Relaxed surfaces of Bi4Ti3O12 (I4/mmm)

Miller indices refer to the conventional cell with roughly a = 3.8 Å, c = 33.2 Å. A slab's termination, or an adsorbate's site, needn't be the most stable one. Unless it was free, the lattice is the bulk crystal's, which may come from another functional.

A (107) slab (24 Bi, 72 O and 18 Ti atoms), relaxed in r2SCAN with the first 44 atoms held:
114
Lattice="7.6217 0 0 -1.9054 21.1252 0 0 0 23.5657" pbc="T T F"
O 0 1.519 8.814
O 3.811 1.519 8.814
O 1.905 19.922 9.055
O 5.716 19.922 9.055
O 1.905 17.2 9.296
O 5.716 17.2 9.296
O 1.905 14.579 9.619
O 5.716 14.579 9.619
O 1.905 11.683 9.718
O 5.716 11.683 9.718
O 1.905 8.758 9.794
O 5.716 8.758 9.794
O 1.905 2.937 9.969
O 5.716 2.937 9.969
Ti 0 3.253 10.226
Ti 3.811 3.253 10.226
Bi 1.905 0.494 10.437
Bi 5.716 0.494 10.437
Bi 1.905 6.574 10.473
Bi 5.716 6.574 10.473
O 0 18.719 10.533
Ti 1.905 18.719 10.533
O 3.811 18.719 10.533
Ti 5.716 18.719 10.533
Bi 0 9.739 10.593
Bi 3.811 9.739 10.593
Bi 0 15.819 10.629
Bi 3.811 15.819 10.629
Ti 1.905 13.06 10.84
Ti 5.716 13.06 10.84
O 0 13.376 11.097
O 3.811 13.376 11.097
O 0 4.63 11.347
O 3.811 4.63 11.347
O 0 7.555 11.272
O 3.811 7.555 11.272
O 0 1.734 11.446
O 3.811 1.734 11.446
O 1.905 20.238 11.769
O 5.716 20.238 11.769
O 1.905 17.516 12.01
O 5.716 17.516 12.01
O 1.905 14.794 12.251
O 5.716 14.794 12.251
O -0.02 1.697 6.322
O 5.783 19.468 6.434
O 1.927 16.634 6.545
O 2.001 19.464 6.494
O 5.711 16.665 6.578
O 1.883 5.575 6.777
O 5.75 5.572 6.772
O 1.929 10.924 6.756
O 5.756 10.926 6.768
O 1.808 13.7 6.945
O 5.669 13.696 6.95
Ti 0.003 5.606 7.34
O 1.935 0.246 7.353
O 5.661 0.255 7.366
Ti 3.816 5.606 7.366
Ti 5.675 20.905 7.383
Bi 1.668 2.413 7.514
Bi 5.911 2.422 7.532
Bi 3.252 17.933 7.486
Bi 1.963 8.962 7.569
Bi 5.756 8.958 7.574
Bi -0.58 17.944 7.552
Ti 1.872 20.861 7.57
Bi 0.524 12.148 7.664
Bi 4.365 12.16 7.688
Ti 1.809 15.283 7.775
Ti 5.619 15.28 7.782
O -0.045 15.603 8.237
O 3.767 15.559 8.236
O -0.002 4.079 8.355
O 3.825 7.013 8.392
O 0.039 9.768 8.357
O 3.849 9.806 8.351
O 3.815 4.283 8.526
O 0.002 6.877 8.52
O 1.905 9.436 12.546
O 5.712 12.03 12.539
O 1.867 6.546 12.708
O 5.678 6.507 12.715
O 5.702 9.3 12.673
O 1.908 12.233 12.71
O 1.95 0.709 12.829
O 5.761 0.755 12.829
Ti 0.097 1.03 13.29
Ti 3.908 1.033 13.283
Bi 1.381 4.166 13.402
Bi 5.161 4.155 13.378
Bi -0.058 7.351 13.497
Bi 3.771 7.356 13.492
Bi 3.614 13.891 13.534
Ti 5.75 16.577 13.496
Bi 0.579 19.495 13.513
Bi 0.237 13.9 13.551
Bi 4.369 19.506 13.58
Ti 1.904 10.707 13.726
Ti 5.713 10.707 13.699
O -0.03 16.068 13.713
O 3.866 16.058 13.7
Ti 1.946 16.534 13.683
O 0.099 2.612 14.121
O 3.857 2.617 14.115
O -0.024 5.389 14.309
O 3.769 5.387 14.297
O 0.02 10.738 14.288
O 3.775 10.742 14.294
O 1.912 20.773 14.487
O 5.695 20.804 14.52
O 1.838 17.971 14.631
O 5.619 17.974 14.572
O 1.924 14.616 14.744

A (107) slab with H2O added as an adsorbate (24 Bi, 2 H, 73 O and 18 Ti atoms), relaxed in r2SCAN with the first 35 atoms held:
117
Lattice="7.6217 0 0 -1.9054 21.1252 0 0 0 23.5657" pbc="T T F"
O -0.02 1.697 6.322
O 5.783 19.468 6.434
O 1.927 16.634 6.545
O 2.001 19.464 6.494
O 5.711 16.665 6.578
O 1.883 5.575 6.777
O 5.75 5.572 6.772
O 1.929 10.924 6.756
O 5.756 10.926 6.768
O 1.808 13.7 6.945
O 5.669 13.696 6.95
Ti 0.003 5.606 7.34
O 1.935 0.246 7.353
O 5.661 0.255 7.366
Ti 3.816 5.606 7.366
Ti 5.675 20.905 7.383
Bi 1.668 2.413 7.514
Bi 5.911 2.422 7.532
Bi 3.252 17.933 7.486
Bi 1.963 8.962 7.569
Bi 5.756 8.958 7.574
Bi -0.58 17.944 7.552
Ti 1.872 20.861 7.57
Bi 0.524 12.148 7.664
Bi 4.365 12.16 7.688
Ti 1.809 15.283 7.775
Ti 5.619 15.28 7.782
O -0.045 15.603 8.237
O 3.767 15.559 8.236
O -0.002 4.079 8.355
O 3.825 7.013 8.392
O 0.039 9.768 8.357
O 3.849 9.806 8.351
O 3.815 4.283 8.526
O 0.002 6.877 8.52
O 3.728 1.67 8.549
O 0.231 1.569 8.855
O 5.808 20.018 9.103
O 1.834 20.067 9.204
O 1.896 17.27 9.253
O 5.939 17.278 9.265
O 5.766 11.795 9.58
O 1.456 11.772 9.741
O 1.807 14.572 9.73
O 5.771 2.748 9.819
O 1.908 8.73 9.826
O 5.728 8.751 9.794
O 5.724 14.585 9.81
Ti 3.808 3.073 10.037
O 1.927 3.106 10.124
Ti -0.009 3.173 10.229
O 3.789 18.591 10.314
Bi 1.79 6.563 10.393
Bi 5.748 6.353 10.519
Bi -0.007 9.746 10.548
Bi -0.228 15.829 10.454
Ti 5.573 18.767 10.502
Bi 1.805 0.466 10.598
Bi 3.875 9.622 10.597
Bi 3.422 16.05 10.571
Ti 1.775 18.746 10.715
Bi 5.608 0.31 10.823
O 3.753 12.887 10.942
Ti 5.585 13.002 10.902
Ti 1.89 13.099 10.915
O -0.037 18.898 10.905
O -0.154 4.7 11.175
O -0.064 7.518 11.242
O 3.82 7.479 11.241
O 3.728 1.521 11.272
O 4.237 4.339 11.402
O -0.025 13.573 11.439
O 0.063 1.705 11.477
O 5.499 17.148 11.776
O 2.232 20.119 11.935
O 2.016 17.268 11.983
O 5.275 20.027 12.01
O 2.414 14.688 12.233
O 5.8 11.823 12.476
O 1.848 6.488 12.607
O 1.912 9.353 12.615
O 5.671 6.329 12.789
O 5.588 9.107 12.808
O 1.784 12.191 12.797
O 5.454 14.488 12.758
O 1.857 0.486 12.866
O 5.683 0.989 12.96
Ti 3.751 0.907 13.319
Ti 0.031 1.06 13.393
Bi 5.14 4.031 13.359
Bi 1.602 4.185 13.365
Bi 3.748 7.308 13.423
O -0.117 15.903 13.397
Ti 5.635 16.429 13.38
Bi -0.048 7.259 13.491
Bi -0.116 13.685 13.588
Ti 5.671 10.572 13.737
Ti 1.872 16.3 13.718
Ti 1.859 10.645 13.761
Bi 3.559 13.815 13.781
Bi 4.214 19.414 13.841
O 3.579 2.558 13.973
O 3.837 16.07 14.02
Bi 0.316 19.288 14.007
O 0.335 2.518 14.248
O 3.591 5.237 14.161
O -0.041 10.607 14.345
O 3.764 10.7 14.325
O 0.182 5.342 14.362
O 5.823 18.003 14.351
O 1.845 20.774 14.625
O 1.695 14.647 14.684
O 1.61 17.75 14.713
O 5.496 20.848 14.697
H -1.096 20.399 15.882
O -0.271 19.91 16.183
H 0.41 20.578 16.36

A (107) slab (24 Bi, 72 O and 18 Ti atoms), relaxed in r2SCAN with the first 44 atoms held:
114
Lattice="7.6217 0 0 -1.9054 21.1252 0 0 0 23.5657" pbc="T T F"
O 0 1.519 10.064
O 3.811 1.519 10.064
O 1.905 19.922 10.305
O 5.716 19.922 10.305
O 1.905 17.2 10.546
O 5.716 17.2 10.546
O 1.905 14.579 10.869
O 5.716 14.579 10.869
O 1.905 8.758 11.044
O 5.716 8.758 11.044
O 1.905 11.683 10.968
O 5.716 11.683 10.968
O 1.905 2.937 11.219
O 5.716 2.937 11.219
Ti 0 3.253 11.476
Ti 3.811 3.253 11.476
Bi 1.905 0.494 11.687
Bi 5.716 0.494 11.687
Bi 1.905 6.574 11.723
Bi 5.716 6.574 11.723
Bi 0 9.739 11.843
Bi 3.811 9.739 11.843
O 0 18.719 11.783
Ti 1.905 18.719 11.783
O 3.811 18.719 11.783
Ti 5.716 18.719 11.783
Bi 0 15.819 11.879
Bi 3.811 15.819 11.879
Ti 1.905 13.06 12.09
Ti 5.716 13.06 12.09
O 0 13.376 12.347
O 3.811 13.376 12.347
O 0 7.555 12.522
O 3.811 7.555 12.522
O 0 4.63 12.597
O 3.811 4.63 12.597
O 0 1.734 12.697
O 3.811 1.734 12.697
O 1.905 20.238 13.02
O 5.716 20.238 13.02
O 1.905 17.516 13.26
O 5.716 17.516 13.26
O 1.905 14.794 13.501
O 5.716 14.794 13.501
O -0.019 1.695 7.571
O 2.002 19.464 7.745
O 5.783 19.468 7.685
O 1.928 16.635 7.795
O 5.711 16.665 7.828
O 1.881 5.576 8.026
O 5.748 5.572 8.021
O 1.931 10.925 8.007
O 5.755 10.924 8.017
O 1.809 13.701 8.196
O 5.67 13.696 8.2
O 1.935 0.245 8.604
O 5.661 0.255 8.617
Ti 0.003 5.606 8.589
Ti 3.816 5.607 8.617
Ti 5.676 20.905 8.632
Bi 3.252 17.934 8.735
Bi 1.669 2.413 8.764
Bi 5.913 2.422 8.782
Bi 1.963 8.962 8.819
Bi 5.757 8.957 8.824
Bi -0.579 17.944 8.802
Ti 1.872 20.862 8.821
Bi 0.527 12.149 8.916
Bi 4.367 12.159 8.938
Ti 1.81 15.284 9.026
Ti 5.62 15.28 9.033
O -0.045 15.603 9.487
O 3.767 15.558 9.487
O -0.003 4.08 9.605
O 3.825 7.013 9.643
O 0.039 9.768 9.607
O 3.849 9.806 9.602
O 3.814 4.283 9.776
O 0.001 6.877 9.77
O 1.904 9.436 13.796
O 5.713 12.03 13.79
O 5.702 9.3 13.923
O 1.867 6.545 13.958
O 5.678 6.507 13.964
O 1.908 12.233 13.961
O 1.95 0.71 14.079
O 5.76 0.755 14.079
Ti 0.096 1.029 14.54
Ti 3.908 1.033 14.533
Bi 1.378 4.164 14.65
Bi 5.16 4.154 14.627
Bi -0.058 7.351 14.746
Bi 3.771 7.356 14.742
Ti 5.75 16.577 14.745
Bi 0.237 13.9 14.801
Bi 3.614 13.891 14.784
Bi 0.579 19.494 14.764
Bi 4.369 19.505 14.83
Ti 5.711 10.706 14.949
O 3.866 16.058 14.948
Ti 1.946 16.533 14.933
Ti 1.902 10.707 14.976
O -0.03 16.068 14.962
O 0.096 2.612 15.37
O 3.857 2.617 15.366
O 3.772 5.389 15.549
O 0.024 10.737 15.539
O 3.779 10.741 15.545
O -0.026 5.388 15.558
O 1.91 20.774 15.737
O 5.62 17.974 15.821
O 5.694 20.804 15.771
O 1.838 17.971 15.88
O 1.924 14.618 15.994

A (107) slab with H added as an adsorbate (24 Bi, 1 H, 72 O and 18 Ti atoms, net moment 0.5 μB), relaxed in r2SCAN with the first 73 atoms held:
115
Lattice="7.6217 0 0 -1.9054 21.1252 0 0 0 23.5657" pbc="T T F"
O -0.019 1.695 6.321
O 5.783 19.468 6.435
O 1.928 16.635 6.545
O 2.002 19.464 6.495
O 5.711 16.665 6.578
O 1.881 5.576 6.776
O 5.748 5.572 6.771
O 1.931 10.925 6.757
O 5.755 10.924 6.767
O 1.809 13.701 6.946
O 5.67 13.696 6.95
Ti 0.003 5.606 7.339
O 1.935 0.245 7.354
O 5.661 0.255 7.367
Ti 3.816 5.607 7.367
Ti 5.676 20.905 7.382
Bi 1.669 2.413 7.514
Bi 5.913 2.422 7.532
Bi 3.252 17.934 7.485
Bi 1.963 8.962 7.569
Bi 5.757 8.957 7.574
Bi -0.579 17.944 7.552
Ti 1.872 20.862 7.571
Bi 0.527 12.149 7.666
Bi 4.367 12.159 7.688
Ti 1.81 15.284 7.776
Ti 5.62 15.28 7.783
O -0.045 15.603 8.237
O 3.767 15.558 8.237
O -0.003 4.08 8.355
O 3.825 7.013 8.393
O 0.039 9.768 8.357
O 3.849 9.806 8.352
O 3.814 4.283 8.526
O 0.001 6.877 8.52
O 0 1.519 8.814
O 3.811 1.519 8.814
O 1.905 19.922 9.055
O 5.716 19.922 9.055
O 1.905 17.2 9.296
O 5.716 17.2 9.296
O 1.905 14.579 9.619
O 5.716 14.579 9.619
O 1.905 11.683 9.718
O 5.716 11.683 9.718
O 1.905 8.758 9.794
O 5.716 8.758 9.794
O 1.905 2.937 9.969
O 5.716 2.937 9.969
Ti 0 3.253 10.226
Ti 3.811 3.253 10.226
Bi 1.905 0.494 10.437
Bi 5.716 0.494 10.437
Bi 1.905 6.574 10.473
Bi 5.716 6.574 10.473
O 0 18.719 10.533
Ti 1.905 18.719 10.533
O 3.811 18.719 10.533
Ti 5.716 18.719 10.533
Bi 0 9.739 10.593
Bi 3.811 9.739 10.593
Bi 0 15.819 10.629
Bi 3.811 15.819 10.629
Ti 1.905 13.06 10.84
Ti 5.716 13.06 10.84
O 0 13.376 11.097
O 3.811 13.376 11.097
O 0 4.63 11.347
O 3.811 4.63 11.347
O 0 7.555 11.272
O 3.811 7.555 11.272
O 0 1.734 11.447
O 3.811 1.734 11.447
O 5.702 17.123 11.809
O 1.879 17.139 11.919
O 1.794 20.07 11.914
O 5.604 20.011 11.97
O 5.709 11.921 12.529
O 1.9 14.512 12.464
O 1.894 9.251 12.646
O 1.895 11.995 12.61
O 1.859 6.482 12.711
O 5.67 6.468 12.717
O 5.693 9.202 12.691
O 5.706 14.482 12.658
O 1.904 0.682 12.821
O 5.725 0.7 12.839
Ti 0.05 1.043 13.322
Ti 3.859 1.035 13.309
Bi 1.409 4.184 13.403
Bi 5.19 4.176 13.374
Bi -0.059 7.341 13.49
Bi 3.757 7.346 13.486
Bi 0.079 13.694 13.464
Bi 3.717 13.701 13.468
Ti 5.725 16.468 13.463
Ti 1.909 16.423 13.633
Bi 0.457 19.535 13.643
Ti 1.891 10.6 13.74
Ti 5.7 10.608 13.718
O -0.053 15.912 13.658
O 3.846 15.924 13.657
Bi 4.282 19.542 13.69
O 0.078 2.604 14.131
O 3.856 2.605 14.112
O -0.037 5.363 14.305
O 3.757 5.359 14.294
O -0.008 10.67 14.315
O 3.79 10.673 14.317
O 5.652 17.945 14.418
O 1.796 17.908 14.521
O 1.815 20.828 14.573
O 5.657 20.837 14.593
O 1.899 14.648 14.96
H 1.895 14.794 15.911

A (107) slab with H added as an adsorbate (24 Bi, 1 H, 72 O and 18 Ti atoms, net moment 1 μB), relaxed in r2SCAN with the first 73 atoms held:
115
Lattice="7.6217 0 0 -1.9054 21.1252 0 0 0 23.5657" pbc="T T F"
O -0.019 1.695 6.321
O 5.783 19.468 6.435
O 1.928 16.635 6.545
O 2.002 19.464 6.495
O 5.711 16.665 6.578
O 1.881 5.576 6.776
O 5.748 5.572 6.771
O 1.931 10.925 6.757
O 5.755 10.924 6.767
O 1.809 13.701 6.946
O 5.67 13.696 6.95
Ti 0.003 5.606 7.339
O 1.935 0.245 7.354
O 5.661 0.255 7.367
Ti 3.816 5.607 7.367
Ti 5.676 20.905 7.382
Bi 1.669 2.413 7.514
Bi 5.913 2.422 7.532
Bi 3.252 17.934 7.485
Bi 1.963 8.962 7.569
Bi 5.757 8.957 7.574
Bi -0.579 17.944 7.552
Ti 1.872 20.862 7.571
Bi 0.527 12.149 7.666
Bi 4.367 12.159 7.688
Ti 1.81 15.284 7.776
Ti 5.62 15.28 7.783
O -0.045 15.603 8.237
O 3.767 15.558 8.237
O -0.003 4.08 8.355
O 3.825 7.013 8.393
O 0.039 9.768 8.357
O 3.849 9.806 8.352
O 3.814 4.283 8.526
O 0.001 6.877 8.52
O 0 1.519 8.814
O 3.811 1.519 8.814
O 1.905 19.922 9.055
O 5.716 19.922 9.055
O 1.905 17.2 9.296
O 5.716 17.2 9.296
O 1.905 14.579 9.619
O 5.716 14.579 9.619
O 1.905 11.683 9.718
O 5.716 11.683 9.718
O 1.905 8.758 9.794
O 5.716 8.758 9.794
O 1.905 2.937 9.969
O 5.716 2.937 9.969
Ti 0 3.253 10.226
Ti 3.811 3.253 10.226
Bi 1.905 0.494 10.437
Bi 5.716 0.494 10.437
Bi 1.905 6.574 10.473
Bi 5.716 6.574 10.473
O 0 18.719 10.533
Ti 1.905 18.719 10.533
O 3.811 18.719 10.533
Ti 5.716 18.719 10.533
Bi 0 9.739 10.593
Bi 3.811 9.739 10.593
Bi 0 15.819 10.629
Bi 3.811 15.819 10.629
Ti 1.905 13.06 10.84
Ti 5.716 13.06 10.84
O 0 13.376 11.097
O 3.811 13.376 11.097
O 0 4.63 11.347
O 3.811 4.63 11.347
O 0 7.555 11.272
O 3.811 7.555 11.272
O 0 1.734 11.447
O 3.811 1.734 11.447
O 5.692 17.123 11.78
O 1.867 17.167 11.934
O 5.581 20.029 11.947
O 1.828 20.127 11.87
O 1.918 14.528 12.347
O 5.725 11.816 12.441
O 1.897 11.974 12.599
O 1.869 6.454 12.677
O 1.793 9.204 12.676
O 5.683 14.499 12.693
O 1.928 0.715 12.779
O 5.774 6.365 12.835
O 5.827 9.101 12.785
O 5.751 0.785 12.924
Ti 3.883 1.045 13.302
Ti 0.117 1.135 13.342
Bi 1.935 4.161 13.346
Ti 5.723 16.477 13.436
Bi 3.824 7.273 13.485
Bi 0.001 7.439 13.451
Bi 0.22 13.818 13.616
Bi 3.62 13.832 13.607
O -0.054 15.976 13.633
Bi 0.47 19.526 13.622
Ti 1.89 10.598 13.735
Ti 5.729 10.604 13.703
O 3.851 16.007 13.686
Ti 1.907 16.45 13.701
Bi 4.347 19.594 13.727
Bi 5.463 4.054 13.807
O 3.773 2.633 14.149
O 0.275 2.672 14.163
O 3.677 5.282 14.24
O 3.805 10.597 14.264
O 0.014 10.664 14.342
O 5.707 17.988 14.37
O 1.779 17.963 14.551
O -1.866 20.878 14.582
O 1.789 20.854 14.557
O 0.651 5.438 14.658
O 1.889 14.707 14.817
H 0.138 4.896 15.274

A (107) slab (24 Bi, 72 O and 18 Ti atoms), relaxed in r2SCAN with the first 73 atoms held:
114
Lattice="7.6217 0 0 -1.9054 21.1252 0 0 0 23.5657" pbc="T T F"
O -0.019 1.695 6.321
O 5.783 19.468 6.435
O 1.928 16.635 6.545
O 2.002 19.464 6.495
O 5.711 16.665 6.578
O 1.881 5.576 6.776
O 5.748 5.572 6.771
O 1.931 10.925 6.757
O 5.755 10.924 6.767
O 1.809 13.701 6.946
O 5.67 13.696 6.95
Ti 0.003 5.606 7.339
O 1.935 0.245 7.354
O 5.661 0.255 7.367
Ti 3.816 5.607 7.367
Ti 5.676 20.905 7.382
Bi 1.669 2.413 7.514
Bi 5.913 2.422 7.532
Bi 3.252 17.934 7.485
Bi 1.963 8.962 7.569
Bi 5.757 8.957 7.574
Bi -0.579 17.944 7.552
Ti 1.872 20.862 7.571
Bi 0.527 12.149 7.666
Bi 4.367 12.159 7.688
Ti 1.81 15.284 7.776
Ti 5.62 15.28 7.783
O -0.045 15.603 8.237
O 3.767 15.558 8.237
O -0.003 4.08 8.355
O 3.825 7.013 8.393
O 0.039 9.768 8.357
O 3.849 9.806 8.352
O 3.814 4.283 8.526
O 0.001 6.877 8.52
O 0 1.519 8.814
O 3.811 1.519 8.814
O 1.905 19.922 9.055
O 5.716 19.922 9.055
O 1.905 17.2 9.296
O 5.716 17.2 9.296
O 1.905 14.579 9.619
O 5.716 14.579 9.619
O 1.905 11.683 9.718
O 5.716 11.683 9.718
O 1.905 8.758 9.794
O 5.716 8.758 9.794
O 1.905 2.937 9.969
O 5.716 2.937 9.969
Ti 0 3.253 10.226
Ti 3.811 3.253 10.226
Bi 1.905 0.494 10.437
Bi 5.716 0.494 10.437
Bi 1.905 6.574 10.473
Bi 5.716 6.574 10.473
O 0 18.719 10.533
Ti 1.905 18.719 10.533
O 3.811 18.719 10.533
Ti 5.716 18.719 10.533
Bi 0 9.739 10.593
Bi 3.811 9.739 10.593
Bi 0 15.819 10.629
Bi 3.811 15.819 10.629
Ti 1.905 13.06 10.84
Ti 5.716 13.06 10.84
O 0 13.376 11.097
O 3.811 13.376 11.097
O 0 4.63 11.347
O 3.811 4.63 11.347
O 0 7.555 11.272
O 3.811 7.555 11.272
O 0 1.734 11.447
O 3.811 1.734 11.447
O 5.686 17.148 11.787
O 1.868 17.21 11.948
O 5.594 20.041 11.949
O 1.789 20.141 11.854
O 1.922 14.58 12.325
O 5.708 11.889 12.463
O 1.899 9.303 12.578
O 1.896 12.06 12.634
O 1.863 6.5 12.703
O 5.674 6.464 12.711
O 5.697 9.186 12.702
O 5.673 14.541 12.656
O 1.895 0.711 12.802
O 5.721 0.724 12.826
Ti 0.049 1.035 13.323
Ti 3.851 1.021 13.302
Bi 1.393 4.179 13.423
Bi 5.168 4.157 13.396
Ti 5.726 16.469 13.43
Bi -0.063 7.352 13.491
Bi 3.766 7.355 13.486
Bi 0.231 13.816 13.601
Bi 3.629 13.826 13.581
O -0.053 15.986 13.634
Bi 0.486 19.479 13.62
Ti 1.898 10.622 13.715
Ti 5.706 10.631 13.686
O 3.85 16.017 13.699
Ti 1.916 16.437 13.7
Bi 4.307 19.514 13.696
O 0.063 2.615 14.123
O 3.83 2.606 14.107
O -0.029 5.379 14.322
O 3.759 5.369 14.305
O 0.003 10.657 14.285
O 3.783 10.658 14.288
O 5.696 17.983 14.381
O 1.791 17.953 14.564
O 1.798 20.822 14.554
O 5.649 20.846 14.593
O 1.887 14.692 14.8

A (107) slab (24 Bi, 72 O and 18 Ti atoms), relaxed in HSE06+D4 with the first 73 atoms held:
114
Lattice="7.6217 0 0 -1.9054 21.1252 0 0 0 23.5657" pbc="T T F"
O -0.019 1.695 6.321
O 5.783 19.468 6.435
O 1.928 16.635 6.545
O 2.002 19.464 6.495
O 5.711 16.665 6.578
O 1.881 5.576 6.776
O 5.748 5.572 6.771
O 1.931 10.925 6.757
O 5.755 10.924 6.767
O 1.809 13.701 6.946
O 5.67 13.696 6.95
Ti 0.003 5.606 7.339
O 1.935 0.245 7.354
O 5.661 0.255 7.367
Ti 3.816 5.607 7.367
Ti 5.676 20.905 7.382
Bi 1.669 2.413 7.514
Bi 5.913 2.422 7.532
Bi 3.252 17.934 7.485
Bi 1.963 8.962 7.569
Bi 5.757 8.957 7.574
Bi -0.579 17.944 7.552
Ti 1.872 20.862 7.571
Bi 0.527 12.149 7.666
Bi 4.367 12.159 7.688
Ti 1.81 15.284 7.776
Ti 5.62 15.28 7.783
O -0.045 15.603 8.237
O 3.767 15.558 8.237
O -0.003 4.08 8.355
O 3.825 7.013 8.393
O 0.039 9.768 8.357
O 3.849 9.806 8.352
O 3.814 4.283 8.526
O 0.001 6.877 8.52
O 0 1.519 8.814
O 3.811 1.519 8.814
O 1.905 19.922 9.055
O 5.716 19.922 9.055
O 1.905 17.2 9.296
O 5.716 17.2 9.296
O 1.905 14.579 9.619
O 5.716 14.579 9.619
O 1.905 11.683 9.718
O 5.716 11.683 9.718
O 1.905 8.758 9.794
O 5.716 8.758 9.794
O 1.905 2.937 9.969
O 5.716 2.937 9.969
Ti 0 3.253 10.226
Ti 3.811 3.253 10.226
Bi 1.905 0.494 10.437
Bi 5.716 0.494 10.437
Bi 1.905 6.574 10.473
Bi 5.716 6.574 10.473
O 0 18.719 10.533
Ti 1.905 18.719 10.533
O 3.811 18.719 10.533
Ti 5.716 18.719 10.533
Bi 0 9.739 10.593
Bi 3.811 9.739 10.593
Bi 0 15.819 10.629
Bi 3.811 15.819 10.629
Ti 1.905 13.06 10.84
Ti 5.716 13.06 10.84
O 0 13.376 11.097
O 3.811 13.376 11.097
O 0 4.63 11.347
O 3.811 4.63 11.347
O 0 7.555 11.272
O 3.811 7.555 11.272
O 0 1.734 11.447
O 3.811 1.734 11.447
O 5.679 17.181 11.769
O 1.786 20.165 11.809
O 1.863 17.263 11.938
O 5.598 20.058 11.912
O 1.923 14.616 12.273
O 5.703 11.936 12.466
O 1.896 9.345 12.623
O 5.655 14.595 12.607
O 1.862 6.501 12.677
O 5.675 6.466 12.68
O 5.703 9.24 12.693
O 1.895 12.09 12.653
O 1.893 0.703 12.773
O 5.719 0.711 12.786
Ti 0.05 1.022 13.288
Ti 3.85 1.005 13.267
Bi 5.126 4.122 13.336
Bi 1.346 4.152 13.361
Ti 5.723 16.504 13.389
Bi -0.07 7.314 13.465
Bi 3.769 7.307 13.461
Bi 3.646 13.894 13.515
O -0.055 16.034 13.539
Bi 0.239 13.889 13.558
O 3.843 16.069 13.623
Bi 0.499 19.47 13.553
Bi 4.312 19.514 13.634
Ti 1.897 10.651 13.745
Ti 5.705 10.665 13.676
Ti 1.915 16.478 13.663
O 0.064 2.595 14.08
O 3.842 2.579 14.071
O 3.766 5.345 14.258
O -0.026 5.36 14.274
O -0.004 10.698 14.287
O 3.797 10.694 14.286
O 5.689 17.994 14.343
O 1.778 17.965 14.538
O 1.797 20.803 14.49
O 5.629 20.841 14.54
O 1.878 14.763 14.733

A (107) slab with H added as an adsorbate (24 Bi, 1 H, 72 O and 18 Ti atoms, net moment 1 μB), relaxed in HSE06+D4 with the first 73 atoms held:
115
Lattice="7.6217 0 0 -1.9054 21.1252 0 0 0 23.5657" pbc="T T F"
O -0.019 1.695 6.321
O 5.783 19.468 6.435
O 1.928 16.635 6.545
O 2.002 19.464 6.495
O 5.711 16.665 6.578
O 1.881 5.576 6.776
O 5.748 5.572 6.771
O 1.931 10.925 6.757
O 5.755 10.924 6.767
O 1.809 13.701 6.946
O 5.67 13.696 6.95
Ti 0.003 5.606 7.339
O 1.935 0.245 7.354
O 5.661 0.255 7.367
Ti 3.816 5.607 7.367
Ti 5.676 20.905 7.382
Bi 1.669 2.413 7.514
Bi 5.913 2.422 7.532
Bi 3.252 17.934 7.485
Bi 1.963 8.962 7.569
Bi 5.757 8.957 7.574
Bi -0.579 17.944 7.552
Ti 1.872 20.862 7.571
Bi 0.527 12.149 7.666
Bi 4.367 12.159 7.688
Ti 1.81 15.284 7.776
Ti 5.62 15.28 7.783
O -0.045 15.603 8.237
O 3.767 15.558 8.237
O -0.003 4.08 8.355
O 3.825 7.013 8.393
O 0.039 9.768 8.357
O 3.849 9.806 8.352
O 3.814 4.283 8.526
O 0.001 6.877 8.52
O 0 1.519 8.814
O 3.811 1.519 8.814
O 1.905 19.922 9.055
O 5.716 19.922 9.055
O 1.905 17.2 9.296
O 5.716 17.2 9.296
O 1.905 14.579 9.619
O 5.716 14.579 9.619
O 1.905 11.683 9.718
O 5.716 11.683 9.718
O 1.905 8.758 9.794
O 5.716 8.758 9.794
O 1.905 2.937 9.969
O 5.716 2.937 9.969
Ti 0 3.253 10.226
Ti 3.811 3.253 10.226
Bi 1.905 0.494 10.437
Bi 5.716 0.494 10.437
Bi 1.905 6.574 10.473
Bi 5.716 6.574 10.473
O 0 18.719 10.533
Ti 1.905 18.719 10.533
O 3.811 18.719 10.533
Ti 5.716 18.719 10.533
Bi 0 9.739 10.593
Bi 3.811 9.739 10.593
Bi 0 15.819 10.629
Bi 3.811 15.819 10.629
Ti 1.905 13.06 10.84
Ti 5.716 13.06 10.84
O 0 13.376 11.097
O 3.811 13.376 11.097
O 0 4.63 11.347
O 3.811 4.63 11.347
O 0 7.555 11.272
O 3.811 7.555 11.272
O 0 1.734 11.447
O 3.811 1.734 11.447
O 5.697 17.159 11.789
O 1.873 17.178 11.894
O 5.606 20.031 11.933
O 1.796 20.083 11.881
O 1.897 14.552 12.412
O 1.892 12.027 12.641
O 5.702 11.962 12.555
O 5.705 14.531 12.615
O 1.861 6.477 12.684
O 5.673 6.461 12.686
O 5.694 9.248 12.719
O 1.889 9.292 12.699
O 1.905 0.673 12.793
O 5.726 0.695 12.806
Ti 0.055 1.03 13.292
Ti 3.866 1.025 13.277
Bi 5.168 4.145 13.319
Bi 1.383 4.152 13.345
Bi 0.08 13.766 13.408
Bi 3.721 13.769 13.407
Ti 5.721 16.5 13.417
Bi -0.061 7.294 13.465
Bi 3.76 7.296 13.462
O -0.053 15.964 13.572
O 3.842 15.97 13.569
Ti 1.906 16.46 13.59
Bi 0.469 19.538 13.582
Bi 4.286 19.544 13.63
Ti 5.698 10.64 13.737
Ti 1.888 10.629 13.779
O 0.097 2.58 14.095
O 3.875 2.582 14.076
O 3.77 5.328 14.246
O -0.03 5.332 14.254
O -0.015 10.71 14.336
O 3.793 10.71 14.337
O 5.635 17.951 14.38
O 1.799 17.923 14.479
O 1.813 20.818 14.519
O 5.643 20.83 14.541
O 1.894 14.743 14.904
H 1.882 14.902 15.848
